Relaxed surfaces of Ta2Se (P4/nmm)

Miller indices refer to the conventional cell with roughly a = 3.4 Å, c = 10.0 Å. A slab's termination, or an adsorbate's site, needn't be the most stable one. Unless it was free, the lattice is the bulk crystal's, which may come from another functional.

A (001) slab (4 Se and 8 Ta atoms), relaxed in r2SCAN+D4:
12
Lattice="3.3705 0 0 0 3.3705 0 0 0 32.1879" pbc="T T F"
Se 0.843 0.843 7.431
Ta 2.528 2.528 8.661
Ta 0.843 0.843 10.281
Ta 2.528 2.528 11.807
Ta 0.843 0.843 13.437
Se 2.528 2.528 14.651
Se 0.843 0.843 17.537
Ta 2.528 2.528 18.751
Ta 0.843 0.843 20.381
Ta 2.528 2.528 21.907
Ta 0.843 0.843 23.526
Se 2.528 2.528 24.757
